Relaxed structures from a DFT study of interstitial H in amorphous In-Ga oxide (In:Ga = 1:2)

They can include metastable forms and reference structures, such as a clean host or a free molecule. Learned potentials proposed many of the starting structures, and made any amorphous part.

A periodic cell (Ga48HIn24O108, charge +1), relaxed in HSE06:
181
Lattice="13.0356 0 0 0 13.0356 0 0 0 13.0356" pbc="T T T"
Ga 10.945 0.448 0.101
O 3.872 2.805 0.133
O 1.125 6.418 0.134
O 6.46 4.633 0.299
O 4.102 10.928 0.264
O 6.178 8.938 0.419
O 11.49 2.159 0.47
Ga 0.067 3.101 0.539
O 3.917 5.699 0.721
O 8.776 8.31 0.672
Ga 9.969 9.795 0.752
In 2.859 1.094 0.937
Ga 4.781 4.111 1.031
O 3.345 8.521 1.107
In 5.655 12.156 1.201
O 7.225 2.314 1.413
Ga 7.92 4.092 1.375
In 10.331 6.831 1.395
In 2.263 10.329 1.423
O 0.425 9.295 1.492
O 10.975 12.584 1.7
O 1.524 12.497 1.763
O 0.977 3.964 1.863
Ga 0.898 5.845 1.856
O 8.912 10.727 1.908
O 9.072 5.348 2.08
O 10.884 8.751 2.079
In 7.397 9.257 2.116
O 4.35 0.3 2.221
O 12.191 6.16 2.322
In 4.112 7.053 2.318
O 7.596 12.987 2.471
Ga 9.347 12.377 2.628
O 4.755 3.759 2.827
O 6.053 10.81 2.763
In 12.783 12.789 2.846
O 2.336 1.806 2.984
O 5.924 6.196 3.018
O 2.259 6.296 3.026
Ga 12.406 9.17 3.019
O 12.531 1.792 3.069
Ga 7.674 1.802 3.163
O 7.539 3.811 3.402
O 2.957 10.687 3.352
Ga 0.962 2.999 3.469
O 9.536 1.538 3.561
O 4.946 8.448 3.648
In 2.795 12.729 3.557
O 12.569 10.896 3.733
Ga 4.607 10.175 3.814
O 7.831 8.351 3.91
Ga 8.829 5.17 3.977
Ga 11.14 2.533 4.102
Ga 5.917 4.649 4.098
O 10 6.67 4.193
In 3.919 2.49 4.264
In 12.013 6.077 4.418
O 12.855 8.052 4.415
In 6.882 12.098 4.372
O 12.613 3.903 4.451
Ga 6.289 7.399 4.452
O 9.307 12.151 4.478
O 6.726 1.113 4.631
Ga 2.636 5.599 4.706
O 2.229 3.765 4.793
O 10.032 3.954 4.77
O 1.011 12.814 4.808
Ga 9.365 8.209 4.954
O 7.332 5.837 5.163
O 4.29 6.085 5.216
O 3.559 0.635 5.26
O 5.121 11.155 5.293
O 5.36 3.435 5.431
O 10.484 9.591 5.413
Ga 0.4 11.151 5.362
Ga 9.417 0.737 5.472
O 11.18 1.327 5.617
O 7.592 10.559 5.623
O 1.136 6.113 5.654
O 1.54 9.804 5.815
Ga 0.957 7.981 5.969
Ga 9.343 10.942 6.066
O 5.955 8.131 6.21
Ga 1.934 0.741 6.337
O 8.579 2.165 6.362
In 0.442 4.2 6.379
O 11.647 5.577 6.42
O 0.66 2.025 6.612
In 6.521 2.159 6.551
Ga 9.743 3.545 6.579
Ga 6.094 9.972 6.582
O 2.856 7.983 6.723
O 9.053 7.576 6.757
Ga 4.472 7.095 6.883
O 12.411 11.24 6.888
O 9.312 12.582 6.961
Ga 7.44 6.181 7.072
Ga 12.059 1.493 7.239
Ga 2.763 9.789 7.241
In 4.311 12.649 7.239
O 6.284 0.231 7.338
O 8.876 4.974 7.331
Ga 11.499 9.676 7.315
O 2.13 12.108 7.256
Ga 10.283 6.267 7.352
O 12.635 8.192 7.368
O 3.273 1.496 7.544
O 5.664 5.763 7.535
O 4.481 10.489 7.639
O 11.184 3.101 7.685
O 9.764 10.056 7.818
O 7.086 10.14 8.225
O 0.706 4.376 8.362
Ga 8.483 8.837 8.436
O 6.395 3.19 8.493
In 7.962 12.652 8.506
O 3.353 4.384 8.637
O 7.56 7.199 8.716
In 0.582 11.515 8.688
O 12.265 0.52 8.801
Ga 5.177 4.556 8.848
O 4.628 7.965 8.81
Ga 3.009 2.563 8.926
O 1.887 9.656 8.895
O 10.712 6.09 9.117
O 8.739 1.517 9.219
In 11.889 4.32 9.336
O 12.128 10.047 9.32
In 0.205 8.135 9.424
O 2.006 7.099 9.458
O 4.321 12.583 9.467
Ga 1.808 5.271 9.59
In 5.52 10.549 9.634
H 3.352 12.579 9.605
Ga 7.721 2.923 9.795
Ga 6.061 7.34 9.82
Ga 3.198 8.456 9.916
In 10.544 0.887 10.03
O 9.396 8.586 10.072
O 9.458 12.064 10.133
O 1.62 2.515 10.166
O 6.772 12.209 10.22
O 1.659 12.318 10.28
O 4.205 2.461 10.377
O 5.595 5.577 10.379
O 0.01 5.731 10.371
O 8.267 4.538 10.524
O 11.039 2.904 10.639
In 10.448 10.275 10.583
In 9.428 6.542 10.652
O 6.331 8.935 10.756
O 3.835 10.117 10.826
In 5.268 0.763 11.04
In 0.629 0.918 10.956
O 6.868 2.177 11.292
O 2.563 4.852 11.293
O 12.909 8.165 11.502
O 11.86 0.136 11.569
Ga 2.873 3.049 11.608
Ga 6.909 5.161 11.639
O 3.702 7.72 11.613
Ga 8.09 12.087 11.61
O 7.645 6.869 11.661
Ga 2.826 11.504 11.651
O 3.483 0.174 12.121
Ga 12.601 6.291 12.055
O 8.562 10.377 12.122
Ga 7.555 8.703 12.189
O 9.197 0.479 12.447
Ga 10.679 3.462 12.372
Ga 2.843 6.308 12.414
O 10.734 6.539 12.355
O 11.277 10.233 12.547
O 1.453 10.602 12.492
O 1.316 2.025 12.719
O 12.209 4.46 12.712
Ga 4.44 9.118 12.739
Ga 13.01 9.524 12.726
O 6.656 12.976 12.659
Ga 7.815 1.716 12.821
O 8.978 3.372 12.961

A periodic cell (Ga48HIn24O108, charge +1), relaxed in r2SCAN:
181
Lattice="13.0356 0 0 0 13.0356 0 0 0 13.0356" pbc="T T T"
Ga 10.925 0.501 0.127
O 1.121 1.924 0.051
O 3.912 2.79 0.093
O 1.148 6.446 0.119
O 4.269 10.977 0.17
O 6.46 4.662 0.345
O 6.197 8.829 0.43
O 11.281 2.24 0.573
O 8.819 8.274 0.641
Ga 10.008 9.787 0.715
Ga 12.953 3.091 0.759
O 3.877 5.655 0.778
O 3.354 8.517 0.938
In 2.849 1.125 1.002
Ga 4.794 4.095 1.044
In 2.365 10.434 1.238
In 5.712 12.168 1.219
In 10.383 6.82 1.345
O 7.243 2.327 1.411
Ga 7.933 4.113 1.402
O 0.503 9.366 1.39
O 10.966 12.58 1.693
O 1.566 12.489 1.774
O 1.008 4.024 1.918
Ga 0.941 5.886 1.855
O 8.92 10.698 1.877
O 10.935 8.749 2.031
O 9.102 5.367 2.102
In 7.413 9.212 2.115
O 4.38 0.311 2.25
In 4.134 7.109 2.248
O 12.224 6.197 2.318
O 7.572 12.967 2.461
Ga 9.335 12.342 2.612
O 4.804 3.68 2.832
O 6.07 10.765 2.76
In 12.81 12.824 2.787
Ga 12.488 9.191 2.912
O 2.338 1.809 3.048
O 12.542 1.862 2.965
O 2.284 6.375 3.047
Ga 7.66 1.776 3.148
O 5.903 6.166 3.062
O 2.966 10.652 3.242
O 7.583 3.799 3.412
O 9.522 1.531 3.529
Ga 1.005 3.04 3.5
In 2.845 12.688 3.6
O 4.92 8.405 3.655
O 12.511 10.92 3.65
Ga 4.589 10.134 3.782
O 7.803 8.314 3.939
Ga 11.136 2.551 4.038
Ga 8.863 5.189 3.996
Ga 5.974 4.596 4.057
In 3.93 2.492 4.316
O 10.027 6.676 4.25
O 12.615 3.914 4.439
In 12.066 6.142 4.416
O 12.911 8.113 4.363
In 6.802 12.078 4.386
Ga 6.241 7.372 4.512
O 9.265 12.13 4.458
O 6.661 1.12 4.616
Ga 2.644 5.664 4.725
O 2.253 3.821 4.836
O 10.048 3.951 4.769
O 1.002 12.811 4.792
Ga 9.337 8.204 4.978
O 7.344 5.814 5.2
O 3.569 0.673 5.303
O 4.267 6.129 5.347
O 5.054 11.084 5.267
Ga 0.305 11.154 5.281
Ga 9.416 0.726 5.421
O 10.452 9.595 5.405
O 11.191 1.309 5.521
O 5.379 3.514 5.503
O 1.136 6.158 5.685
O 7.539 10.566 5.655
O 1.515 9.892 5.763
Ga 0.997 8.06 5.944
Ga 9.293 10.941 6.064
Ga 1.954 0.698 6.298
O 8.566 2.147 6.324
O 5.936 8.128 6.262
In 0.408 4.218 6.367
O 11.7 5.587 6.429
O 0.673 2.011 6.581
In 6.494 2.083 6.566
Ga 9.735 3.518 6.566
Ga 6.013 10.009 6.612
O 2.839 8.126 6.731
H 5.36 4.918 6.754
O 9.058 7.559 6.799
O 12.315 11.272 6.802
O 9.3 12.597 6.93
Ga 4.419 7.171 6.965
Ga 12.04 1.462 7.144
Ga 7.455 6.108 7.107
Ga 2.706 9.98 7.231
O 12.617 8.231 7.302
Ga 11.436 9.683 7.254
O 2.136 12.082 7.288
O 8.927 4.951 7.365
Ga 10.329 6.266 7.363
O 6.18 0.22 7.475
O 5.628 5.537 7.474
O 11.234 3.109 7.621
O 3.093 1.541 7.675
O 4.467 10.538 7.727
O 9.705 10.056 7.815
In 4.167 12.75 7.836
O 7.057 10.093 8.242
O 0.839 4.085 8.399
Ga 8.425 8.785 8.403
O 6.471 3.145 8.468
In 8.006 12.656 8.518
O 3.298 4.416 8.644
In 0.409 11.651 8.624
O 12.191 0.476 8.666
Ga 2.332 2.786 8.702
O 7.474 7.119 8.708
O 4.637 7.779 8.806
O 1.881 9.704 8.906
O 10.815 6.09 9.114
O 8.844 1.513 9.179
Ga 5.042 4.1 9.218
In 11.894 4.243 9.346
In 0.233 8.295 9.35
O 12.066 10.088 9.254
O 1.952 7.119 9.383
Ga 7.829 2.908 9.741
Ga 1.839 5.326 9.656
In 5.588 10.562 9.718
Ga 6.037 7.21 9.937
Ga 3.209 8.413 9.862
O 4.319 12.369 9.895
O 9.34 8.538 10.04
In 10.642 0.878 10.058
O 9.537 12.078 10.152
O 6.89 12.214 10.233
O 1.501 12.334 10.187
O 4.378 2.615 10.286
O 1.667 2.485 10.412
O 5.637 5.401 10.426
O 0.084 5.535 10.405
O 8.359 4.536 10.451
In 9.432 6.497 10.604
In 10.408 10.231 10.558
O 10.988 2.923 10.665
O 6.317 8.879 10.789
O 3.837 9.974 10.828
In 5.248 0.812 11.079
Ga 2.893 11.593 11.247
O 6.903 2.268 11.264
O 2.679 4.913 11.298
In 0.875 0.798 11.375
O 12.957 8.14 11.428
Ga 3.072 3.13 11.516
O 3.848 7.598 11.512
O 11.912 0.199 11.645
O 7.611 6.804 11.614
Ga 8.148 12.105 11.618
Ga 7.004 5.021 11.658
Ga 12.637 6.266 12.027
O 3.212 0.297 12.082
O 8.573 10.363 12.113
Ga 7.58 8.641 12.195
O 10.761 6.538 12.289
O 1.534 10.662 12.32
Ga 10.641 3.536 12.385
Ga 2.89 6.362 12.448
O 9.184 0.504 12.456
O 11.313 10.202 12.491
O 6.634 0.031 12.641
Ga 4.509 9.135 12.608
Ga 0.059 9.563 12.615
Ga 7.803 1.748 12.801
O 12.182 4.482 12.821
O 8.9 3.5 12.898

A periodic cell (Ga48HIn24O108, charge +1), relaxed in HSE06:
181
Lattice="13.0356 0 0 0 13.0356 0 0 0 13.0356" pbc="T T T"
Ga 10.955 0.479 0.133
O 3.933 2.792 0.101
O 1.142 6.429 0.113
O 4.222 10.996 0.134
O 6.488 4.637 0.345
O 6.19 8.885 0.407
O 11.42 2.207 0.537
Ga 13.034 3.158 0.625
O 8.8 8.275 0.661
Ga 10.003 9.772 0.694
O 3.904 5.666 0.769
In 2.859 1.151 0.992
Ga 4.807 4.096 1.04
O 3.37 8.562 0.992
In 2.341 10.453 1.246
In 5.682 12.144 1.203
O 7.241 2.295 1.427
Ga 7.952 4.077 1.405
In 10.371 6.825 1.352
O 0.492 9.383 1.387
O 10.968 12.594 1.716
O 1.535 12.543 1.753
O 0.963 4.031 1.907
Ga 0.915 5.896 1.853
O 8.928 10.698 1.856
O 10.94 8.752 2.013
O 9.112 5.352 2.09
In 7.418 9.229 2.1
O 4.368 0.302 2.214
O 12.212 6.218 2.325
In 4.109 7.107 2.257
O 7.58 12.945 2.487
Ga 9.34 12.319 2.628
O 6.054 10.758 2.736
O 4.809 3.69 2.83
In 12.799 12.824 2.811
Ga 12.48 9.203 2.909
O 2.33 1.848 3.004
O 2.269 6.362 3.031
O 12.529 1.827 3.059
O 5.876 6.176 3.069
Ga 7.664 1.755 3.163
O 2.968 10.711 3.222
O 7.585 3.799 3.399
Ga 0.958 3.037 3.482
O 9.516 1.539 3.563
In 2.834 12.737 3.573
O 4.882 8.405 3.662
O 12.534 10.924 3.66
Ga 4.571 10.137 3.764
O 7.792 8.332 3.924
Ga 5.983 4.598 4.049
Ga 8.865 5.184 3.987
Ga 11.118 2.548 4.075
O 10.013 6.685 4.227
In 3.886 2.552 4.31
O 12.59 3.937 4.438
In 12.05 6.177 4.415
O 12.913 8.13 4.36
In 6.793 12.065 4.375
Ga 6.236 7.389 4.491
O 9.302 12.13 4.472
O 6.725 1.089 4.659
Ga 2.607 5.666 4.717
O 2.209 3.828 4.813
O 10.025 3.948 4.791
O 1.018 12.816 4.8
Ga 9.322 8.201 4.974
O 7.348 5.822 5.176
O 5.062 11.07 5.247
O 3.552 0.727 5.251
O 4.226 6.107 5.345
Ga 0.333 11.16 5.287
Ga 9.387 0.728 5.44
O 10.433 9.59 5.408
O 5.387 3.501 5.485
O 11.156 1.337 5.577
O 7.533 10.576 5.645
O 1.109 6.17 5.671
O 1.539 9.9 5.768
Ga 0.996 8.073 5.947
Ga 9.28 10.942 6.071
O 5.912 8.128 6.234
Ga 1.979 0.703 6.295
O 8.547 2.141 6.373
In 0.354 4.247 6.357
O 11.681 5.628 6.417
O 0.7 2.022 6.633
In 6.473 2.09 6.583
Ga 9.723 3.503 6.581
Ga 6.009 10.003 6.597
H 5.352 4.926 6.746
O 2.831 8.119 6.732
O 9.058 7.551 6.791
O 12.34 11.266 6.803
Ga 4.41 7.159 6.938
O 9.249 12.592 6.939
Ga 7.444 6.096 7.085
Ga 12.056 1.483 7.164
Ga 11.439 9.691 7.241
Ga 2.727 9.969 7.235
O 12.635 8.256 7.308
O 2.146 12.105 7.304
O 8.908 4.943 7.355
O 5.63 5.558 7.442
Ga 10.302 6.246 7.375
O 6.15 0.265 7.535
O 11.248 3.137 7.623
O 3.129 1.549 7.661
O 4.472 10.56 7.724
O 9.712 10.052 7.806
In 4.154 12.757 7.918
O 7.038 10.03 8.219
O 0.832 4.129 8.367
Ga 8.434 8.77 8.385
O 6.453 3.152 8.515
In 7.997 12.724 8.535
Ga 2.286 2.797 8.626
In 0.422 11.657 8.622
O 12.194 0.473 8.669
O 3.298 4.394 8.671
O 7.484 7.1 8.687
O 4.617 7.766 8.789
O 1.906 9.698 8.905
O 10.781 6.037 9.122
O 8.86 1.528 9.22
Ga 5.01 4.049 9.304
In 0.264 8.331 9.339
O 12.082 10.103 9.251
In 11.9 4.236 9.358
O 1.947 7.114 9.402
Ga 1.834 5.32 9.656
In 5.616 10.537 9.713
Ga 7.818 2.908 9.782
Ga 6.036 7.205 9.868
Ga 3.215 8.4 9.872
O 4.361 12.357 9.95
O 9.38 8.521 10
In 10.664 0.861 10.066
O 9.57 12.079 10.171
O 6.934 12.153 10.22
O 1.527 12.291 10.195
O 1.643 2.445 10.316
O 4.365 2.603 10.374
O 5.639 5.421 10.429
O 0.079 5.526 10.404
O 8.361 4.517 10.527
In 10.416 10.218 10.536
In 9.457 6.506 10.63
O 11.014 2.896 10.662
O 6.333 8.836 10.756
O 3.867 9.957 10.821
In 5.243 0.817 11.126
In 0.895 0.783 11.327
O 6.924 2.196 11.282
O 2.644 4.865 11.305
Ga 2.925 11.574 11.288
O 12.979 8.156 11.409
O 3.791 7.605 11.545
Ga 2.972 3.063 11.551
O 7.665 6.811 11.646
Ga 8.173 12.078 11.616
O 11.95 0.199 11.652
Ga 6.993 5.075 11.672
Ga 12.635 6.3 12.005
O 3.202 0.309 12.086
O 8.588 10.33 12.094
Ga 7.566 8.639 12.19
O 10.779 6.608 12.304
O 1.539 10.654 12.33
Ga 10.659 3.476 12.385
Ga 2.88 6.311 12.438
O 9.204 0.462 12.493
O 11.309 10.191 12.472
Ga 4.477 9.135 12.622
Ga 0.057 9.569 12.609
O 6.643 13.014 12.645
Ga 7.819 1.703 12.827
O 12.147 4.511 12.78
O 1.275 2.094 12.907
O 8.952 3.396 12.957

A periodic cell (Ga48HIn24O108, charge +1), relaxed in r2SCAN:
181
Lattice="13.0356 0 0 0 13.0356 0 0 0 13.0356" pbc="T T T"
Ga 10.92 0.456 0.115
O 3.906 2.764 0.12
O 1.204 6.477 0.127
O 6.491 4.636 0.327
O 4.36 10.806 0.376
O 11.497 2.167 0.465
O 6.111 8.614 0.541
Ga 0.068 3.117 0.555
O 3.96 5.645 0.681
O 8.788 8.26 0.717
Ga 9.967 9.79 0.734
H 2.366 8.111 0.81
In 2.85 1.089 0.95
Ga 4.828 4.047 1.025
O 3.229 8.499 1.042
In 2.363 10.616 1.208
In 5.735 12.184 1.267
O 7.218 2.312 1.426
Ga 7.952 4.08 1.399
In 10.374 6.816 1.389
O 0.575 9.39 1.377
O 1.501 12.557 1.746
O 10.944 12.581 1.706
O 1.042 3.971 1.845
Ga 0.96 5.84 1.843
O 11.003 8.749 1.968
O 8.93 10.654 1.977
O 9.135 5.311 2.097
In 4.263 6.998 2.225
In 7.366 9.199 2.168
O 4.359 0.301 2.255
O 12.255 6.173 2.302
O 7.596 12.975 2.491
Ga 9.333 12.322 2.655
O 4.773 3.769 2.831
O 6.091 10.792 2.808
In 12.758 12.824 2.85
Ga 12.53 9.189 2.892
O 2.322 1.807 2.979
O 12.517 1.834 3.04
O 6.021 6.161 3.029
O 2.357 6.327 2.965
Ga 7.671 1.791 3.181
O 2.949 10.671 3.23
O 7.566 3.795 3.423
Ga 0.976 3.016 3.462
O 4.985 8.422 3.543
O 9.528 1.546 3.582
In 2.805 12.705 3.592
O 12.552 10.897 3.668
Ga 4.577 10.138 3.764
Ga 8.849 5.177 3.996
O 7.805 8.351 3.991
Ga 11.133 2.563 4.104
Ga 5.957 4.623 4.126
In 3.94 2.469 4.246
O 10.021 6.695 4.169
O 12.922 8.105 4.341
O 12.621 3.928 4.426
In 12.057 6.133 4.403
In 6.8 12.091 4.429
Ga 6.253 7.37 4.503
O 9.317 12.144 4.505
O 6.651 1.115 4.623
Ga 2.701 5.638 4.661
O 2.253 3.805 4.78
O 10.031 3.965 4.816
O 0.983 12.812 4.794
Ga 9.354 8.199 4.981
O 7.352 5.817 5.202
O 4.345 6.145 5.212
O 3.541 0.665 5.256
Ga 0.357 11.137 5.306
O 5.051 11.054 5.275
O 10.475 9.584 5.427
Ga 9.423 0.737 5.485
O 5.344 3.449 5.458
O 11.187 1.341 5.607
O 1.178 6.153 5.589
O 7.562 10.613 5.712
O 1.557 9.846 5.772
Ga 1.008 8.017 5.92
Ga 9.336 10.954 6.085
O 5.946 8.148 6.237
Ga 1.958 0.732 6.312
In 0.5 4.222 6.331
O 8.524 2.144 6.361
O 11.686 5.615 6.4
O 0.682 2.029 6.617
In 6.443 2.094 6.574
Ga 9.687 3.519 6.608
Ga 6.036 9.999 6.615
O 2.873 8.034 6.73
O 9.04 7.561 6.783
O 12.345 11.241 6.819
Ga 4.478 7.124 6.939
O 9.328 12.596 6.993
Ga 7.443 6.167 7.113
Ga 12.058 1.524 7.23
Ga 2.74 9.864 7.237
Ga 10.309 6.258 7.34
O 12.663 8.201 7.302
Ga 11.471 9.643 7.255
O 2.109 12.101 7.263
O 6.199 0.183 7.423
O 8.888 4.97 7.391
O 5.66 5.748 7.539
O 3.269 1.51 7.57
O 11.151 3.106 7.698
O 4.467 10.493 7.703
In 4.194 12.665 7.721
O 9.748 10.048 7.833
O 0.687 4.425 8.316
O 7.061 10.121 8.287
Ga 8.464 8.83 8.448
O 6.355 3.162 8.496
In 7.939 12.586 8.517
O 3.333 4.383 8.615
In 0.466 11.568 8.617
O 12.205 0.531 8.782
Ga 5.157 4.543 8.843
O 7.544 7.19 8.773
O 4.658 7.933 8.848
Ga 2.94 2.577 8.939
O 1.878 9.681 8.903
O 10.765 6.149 9.108
O 8.695 1.496 9.218
In 11.891 4.326 9.328
O 12.108 10.024 9.26
O 2.008 7.08 9.423
In 0.215 8.15 9.375
Ga 1.794 5.253 9.573
In 5.521 10.55 9.72
Ga 7.683 2.899 9.79
O 4.256 12.348 9.805
Ga 6.06 7.306 9.925
Ga 3.185 8.432 9.9
In 10.486 0.877 10.041
O 1.521 2.597 10.13
O 9.334 8.6 10.116
O 9.457 12.025 10.154
O 1.45 12.438 10.174
O 6.823 12.195 10.272
O 4.124 2.385 10.382
O 5.579 5.513 10.408
O 0.035 5.701 10.4
O 8.289 4.514 10.495
In 9.412 6.531 10.618
In 10.469 10.254 10.559
O 11.102 2.883 10.66
In 0.483 1.027 10.913
O 6.208 8.923 10.947
O 3.785 10.018 10.882
In 5.227 0.718 11.103
Ga 2.814 11.664 11.172
O 6.806 2.239 11.316
O 2.564 4.785 11.262
O 12.941 8.198 11.473
O 11.803 0.109 11.576
Ga 2.825 2.985 11.626
Ga 6.925 5.077 11.64
O 7.601 6.833 11.623
O 3.734 7.637 11.593
Ga 8.106 12.063 11.649
Ga 12.621 6.336 12.054
O 3.441 0.099 12.202
O 8.503 10.347 12.237
Ga 2.902 6.201 12.34
O 10.74 6.563 12.322
Ga 7.541 8.615 12.298
O 1.525 10.702 12.301
O 9.187 0.499 12.431
Ga 10.689 3.487 12.378
O 11.284 10.265 12.521
Ga 4.553 9.126 12.56
Ga 0.034 9.636 12.628
O 1.315 2.064 12.691
O 6.671 13.022 12.683
Ga 7.784 1.717 12.816
O 12.21 4.504 12.763
O 8.978 3.38 12.95

A periodic cell (Ga48HIn24O108, charge +1), relaxed in HSE06:
181
Lattice="13.0356 0 0 0 13.0356 0 0 0 13.0356" pbc="T T T"
Ga 10.921 0.444 0.118
O 3.901 2.773 0.132
O 1.196 6.463 0.137
O 6.495 4.622 0.308
O 4.3 10.818 0.409
O 11.504 2.147 0.47
O 6.132 8.709 0.481
Ga 0.054 3.122 0.561
O 3.959 5.654 0.71
O 8.788 8.271 0.711
Ga 9.983 9.776 0.711
H 2.365 8.121 0.837
In 2.858 1.098 0.958
Ga 4.834 4.056 1.025
O 3.228 8.49 1.084
In 2.325 10.632 1.235
In 5.71 12.172 1.258
O 7.214 2.299 1.426
Ga 7.954 4.067 1.385
In 10.37 6.818 1.384
O 0.567 9.387 1.372
O 10.956 12.586 1.716
Ga 0.926 5.831 1.848
O 1.497 12.574 1.753
O 1.005 3.97 1.863
O 8.937 10.665 1.925
O 11.005 8.747 1.961
O 9.123 5.32 2.08
In 7.388 9.213 2.134
O 4.355 0.298 2.245
O 12.236 6.187 2.319
In 4.2 6.967 2.293
O 7.599 12.963 2.485
Ga 9.338 12.311 2.645
O 4.781 3.757 2.827
O 6.097 10.782 2.78
Ga 12.524 9.191 2.893
In 12.764 12.826 2.858
O 2.318 1.824 2.973
O 5.983 6.157 3.044
O 2.309 6.31 2.987
O 12.509 1.824 3.07
Ga 7.676 1.775 3.173
O 2.957 10.704 3.236
O 7.574 3.795 3.403
Ga 0.952 3.012 3.474
O 4.974 8.421 3.53
O 9.522 1.553 3.583
In 2.816 12.732 3.595
Ga 4.582 10.141 3.743
O 12.582 10.898 3.663
Ga 8.854 5.176 3.981
O 7.813 8.348 3.952
Ga 11.119 2.558 4.114
Ga 5.973 4.606 4.108
O 10.016 6.694 4.163
In 3.897 2.518 4.255
O 12.921 8.112 4.345
O 12.602 3.934 4.436
In 12.046 6.148 4.41
In 6.817 12.067 4.402
Ga 6.267 7.385 4.478
O 9.322 12.143 4.491
O 6.744 1.077 4.659
Ga 2.648 5.633 4.689
O 2.223 3.806 4.785
O 10.019 3.963 4.814
O 1 12.813 4.788
Ga 9.35 8.197 4.972
O 3.528 0.713 5.247
O 7.353 5.825 5.184
O 4.29 6.136 5.216
O 5.072 11.053 5.245
Ga 0.383 11.143 5.302
O 5.366 3.426 5.433
O 10.461 9.588 5.415
Ga 9.38 0.746 5.468
O 11.147 1.346 5.612
O 1.138 6.155 5.609
O 7.563 10.589 5.676
O 1.566 9.852 5.795
Ga 0.995 8.026 5.931
Ga 9.32 10.957 6.074
O 5.918 8.15 6.202
Ga 1.96 0.751 6.316
In 0.438 4.233 6.349
O 8.52 2.154 6.385
O 11.671 5.636 6.398
O 0.665 2.033 6.591
In 6.445 2.093 6.577
Ga 9.688 3.52 6.606
Ga 6.034 9.998 6.592
O 2.846 8.022 6.745
O 9.061 7.563 6.773
O 12.352 11.249 6.796
Ga 4.461 7.117 6.904
O 9.261 12.598 6.968
Ga 7.439 6.154 7.093
Ga 12.05 1.526 7.207
Ga 11.467 9.665 7.226
O 12.667 8.238 7.318
Ga 2.749 9.845 7.256
O 2.091 12.133 7.278
O 8.882 4.971 7.373
Ga 10.298 6.249 7.361
O 6.167 0.225 7.477
O 5.654 5.759 7.53
O 3.252 1.507 7.596
O 11.168 3.12 7.679
O 4.463 10.514 7.685
O 9.752 10.061 7.811
In 4.174 12.675 7.771
O 7.048 10.082 8.248
O 0.697 4.404 8.323
Ga 8.475 8.826 8.416
O 6.363 3.178 8.504
In 7.937 12.653 8.527
O 3.342 4.383 8.649
In 0.434 11.642 8.599
O 12.188 0.52 8.743
O 7.556 7.183 8.73
Ga 5.166 4.557 8.844
O 4.628 7.925 8.825
O 1.923 9.688 8.933
Ga 2.944 2.584 8.96
O 10.76 6.085 9.121
O 8.719 1.512 9.239
In 11.903 4.292 9.34
O 12.12 10.087 9.26
In 0.267 8.269 9.364
O 1.976 7.088 9.473
Ga 1.78 5.257 9.595
In 5.55 10.531 9.705
Ga 7.679 2.899 9.809
Ga 6.065 7.316 9.839
O 4.273 12.323 9.832
Ga 3.201 8.415 9.926
In 10.519 0.88 10.033
O 9.398 8.58 10.048
O 1.536 2.566 10.164
O 9.483 12.045 10.154
O 1.447 12.408 10.192
O 6.847 12.166 10.253
O 4.131 2.367 10.395
O 5.609 5.551 10.392
O 8.285 4.502 10.52
O 0.051 5.585 10.456
In 10.461 10.259 10.542
In 9.459 6.542 10.635
O 11.086 2.876 10.664
O 6.281 8.889 10.851
O 3.837 10.007 10.904
In 0.551 0.991 10.996
In 5.223 0.702 11.114
Ga 2.829 11.639 11.184
O 6.817 2.172 11.31
O 2.599 4.791 11.27
O 12.965 8.186 11.446
O 11.821 0.137 11.58
Ga 2.844 2.994 11.632
Ga 6.941 5.127 11.638
O 3.713 7.652 11.632
Ga 8.12 12.052 11.636
O 7.686 6.832 11.658
Ga 12.63 6.327 12.046
O 3.422 0.104 12.202
O 8.541 10.328 12.177
O 10.771 6.602 12.332
Ga 7.548 8.625 12.256
O 1.539 10.677 12.309
Ga 10.685 3.455 12.385
Ga 2.901 6.199 12.366
O 9.18 0.463 12.465
O 11.296 10.241 12.495
Ga 4.505 9.137 12.614
Ga 0.042 9.616 12.613
O 1.32 2.075 12.722
O 6.659 12.974 12.676
Ga 7.783 1.69 12.823
O 12.166 4.503 12.806
O 8.981 3.34 12.964
